Relaxed crystal structures

Rb2KHoF6 (P21/c), relaxed in r2SCAN+rVV10:
{"group": "P2_1/c", "cell": {"a": 6.402, "b": 6.574, "c": 11.087, "beta": 124.88}, "sites": [["Rb", "4e", 0.2357, 0.046, 0.7487], ["K", "2a", 0, 0, 0], ["Ho", "2d", 0.5, 0, 0.5], ["F", "4e", 0.1883, 0.1853, 0.4589], ["F", "4e", 0.2667, 0.7332, 0.4479], ["F", "4e", 0.3618, 0.0347, 0.2729]]}

Rb2Ti4O9 (C2/m), relaxed in r2SCAN+rVV10:
{"group": "C2/m", "cell": {"a": 18.847, "b": 3.787, "c": 12.032, "beta": 106.36}, "sites": [["Rb", "4i", 0.9167, 0, 0.417], ["Rb", "4i", 0.9779, 0, 0.1702], ["Ti", "4i", 0.3745, 0, 0.6391], ["Ti", "4i", 0.3356, 0, 0.8752], ["Ti", "4i", 0.2955, 0, 0.1034], ["Ti", "4i", 0.2536, 0, 0.3344], ["O", "4i", 0.4615, 0, 0.6201], ["O", "4i", 0.4113, 0, 0.8166], ["O", "4i", 0.374, 0, 0.0369], ["O", "4i", 0.3357, 0, 0.2565], ["O", "4i", 0.3146, 0, 0.4739], ["O", "4i", 0.267, 0, 0.7001], ["O", "4i", 0.2302, 0, 0.9217], ["O", "4i", 0.1935, 0, 0.1416], ["O", "4i", 0.1529, 0, 0.3566]]}

Rb2MgTi5O12 (Imm2), relaxed in r2SCAN+rVV10:
{"group": "Imm2", "cell": {"a": 3.792, "b": 8.932, "c": 16.22}, "sites": [["Rb", "4d", 0, 0.2124, 0.998], ["Mg", "2a", 0, 0, 0.3145], ["Ti", "4d", 0, 0.3312, 0.3108], ["Ti", "2a", 0, 0, 0.6775], ["Ti", "4d", 0, 0.339, 0.6871], ["O", "4d", 0, 0.1854, 0.3819], ["O", "2b", 0, 0.5, 0.3791], ["O", "4d", 0, 0.1753, 0.2114], ["O", "2b", 0, 0.5, 0.2099], ["O", "4d", 0, 0.1693, 0.6139], ["O", "2b", 0, 0.5, 0.6124], ["O", "4d", 0, 0.1647, 0.7767], ["O", "2b", 0, 0.5, 0.7717]]}

RbAlTi2O6 (Immm), relaxed in r2SCAN+rVV10:
{"group": "Immm", "cell": {"a": 3.744, "b": 8.72, "c": 16.267}, "sites": [["Rb", "4g", 0, 0.2365, 0], ["Al", "4i", 0, 0, 0.3079], ["Ti", "8l", 0, 0.3329, 0.3145], ["O", "8l", 0, 0.1657, 0.3782], ["O", "4j", 0, 0.5, 0.3865], ["O", "8l", 0, 0.1615, 0.219], ["O", "4j", 0, 0.5, 0.2189]]}

RbAlTi2O6 (Cmcm), relaxed in r2SCAN+rVV10:
{"group": "Cmcm", "cell": {"a": 3.744, "b": 16.249, "c": 8.748}, "sites": [["Rb", "4c", 0, 0.9798, 0.25], ["Al", "4c", 0, 0.3017, 0.25], ["Ti", "8f", 0, 0.3173, 0.5804], ["O", "8f", 0, 0.3775, 0.4104], ["O", "4c", 0, 0.3866, 0.75], ["O", "8f", 0, 0.2178, 0.4125], ["O", "4c", 0, 0.2211, 0.75]]}

RbAlTi2O6 (C2/m), relaxed in r2SCAN+rVV10:
{"group": "C2/m", "cell": {"a": 16.19, "b": 3.742, "c": 8.744, "beta": 96.18}, "sites": [["Rb", "4i", 0.9835, 0, 0.2808], ["Al", "4i", 0.3027, 0, 0.2607], ["Ti", "4i", 0.3171, 0, 0.5938], ["Ti", "4i", 0.3183, 0, 0.9328], ["O", "4i", 0.3797, 0, 0.4375], ["O", "4i", 0.3783, 0, 0.1155], ["O", "4i", 0.3877, 0, 0.7759], ["O", "4i", 0.2178, 0, 0.4061], ["O", "4i", 0.2176, 0, 0.0814], ["O", "4i", 0.2204, 0, 0.7435]]}

RbTi3O5N (C2/m), relaxed in r2SCAN+rVV10:
{"group": "C2/m", "cell": {"a": 16.447, "b": 3.837, "c": 8.906, "beta": 103.78}, "sites": [["Rb", "4i", 1.0019, 0, 0.2902], ["Ti", "4i", 0.3134, 0, 0.2805], ["Ti", "4i", 0.3098, 0, 0.6183], ["Ti", "4i", 0.3139, 0, 0.9398], ["O", "4i", 0.3838, 0, 0.4747], ["O", "4i", 0.3824, 0, 0.1441], ["O", "4i", 0.3868, 0, 0.8085], ["O", "4i", 0.214, 0, 0.4057], ["O", "4i", 0.2143, 0, 0.0626], ["N", "4i", 0.2225, 0, 0.7373]]}

RbTi3O5N (Immm), relaxed in r2SCAN+rVV10:
{"group": "Immm", "cell": {"a": 3.838, "b": 8.919, "c": 15.945}, "sites": [["Rb", "4g", 0, 0.2189, 0], ["Ti", "4i", 0, 0, 0.3182], ["Ti", "8l", 0, 0.3415, 0.3095], ["O", "4j", 0.5, 0, 0.1134], ["O", "8l", 0, 0.1692, 0.3832], ["O", "8l", 0, 0.1709, 0.2148], ["N", "4j", 0.5, 0, 0.2793]]}

RbNb3O2N4 (Immm), relaxed in r2SCAN+rVV10:
{"group": "Immm", "cell": {"a": 3.979, "b": 9.328, "c": 16.354}, "sites": [["Rb", "4g", 0, 0.2193, 0], ["Nb", "4i", 0, 0, 0.31], ["Nb", "8l", 0, 0.3397, 0.314], ["N", "4j", 0.5, 0, 0.112], ["O", "8l", 0, 0.1649, 0.3848], ["N", "8l", 0, 0.1638, 0.2164], ["N", "4j", 0.5, 0, 0.2828]]}

RbNb3O2N4 (Immm), relaxed in r2SCAN:
{"group": "Immm", "cell": {"a": 3.986, "b": 9.346, "c": 16.608}, "sites": [["Rb", "4g", 0, 0.2234, 0], ["Nb", "4i", 0, 0, 0.3083], ["Nb", "8l", 0, 0.3396, 0.3135], ["N", "4j", 0.5, 0, 0.1139], ["O", "8l", 0, 0.1648, 0.3827], ["N", "8l", 0, 0.1636, 0.2168], ["N", "4j", 0.5, 0, 0.282]]}

RbNb3O2N4 (Cmcm), relaxed in r2SCAN+rVV10:
{"group": "Cmcm", "cell": {"a": 3.995, "b": 16.578, "c": 9.313}, "sites": [["Rb", "4c", 0, 0.9803, 0.25], ["Nb", "4c", 0, 0.2963, 0.25], ["Nb", "8f", 0, 0.3198, 0.586], ["O", "8f", 0, 0.3808, 0.407], ["N", "4c", 0, 0.39, 0.75], ["N", "8f", 0, 0.213, 0.4172], ["N", "4c", 0, 0.224, 0.75]]}

RbNb3O2N4 (C2/m), relaxed in r2SCAN+rVV10:
{"group": "C2/m", "cell": {"a": 19.063, "b": 3.981, "c": 9.343, "beta": 121.19}, "sites": [["Rb", "4i", 0.9959, 0, 0.7854], ["Nb", "4i", 0.3054, 0, 0.6491], ["Nb", "4i", 0.3124, 0, 0.9913], ["Nb", "4i", 0.3211, 0, 0.3221], ["O", "4i", 0.3844, 0, 0.8917], ["O", "4i", 0.3848, 0, 0.5668], ["N", "4i", 0.389, 0, 0.2265], ["N", "4i", 0.2126, 0, 0.7051], ["N", "4i", 0.2161, 0, 0.3817], ["N", "4i", 0.22, 0, 0.0546]]}
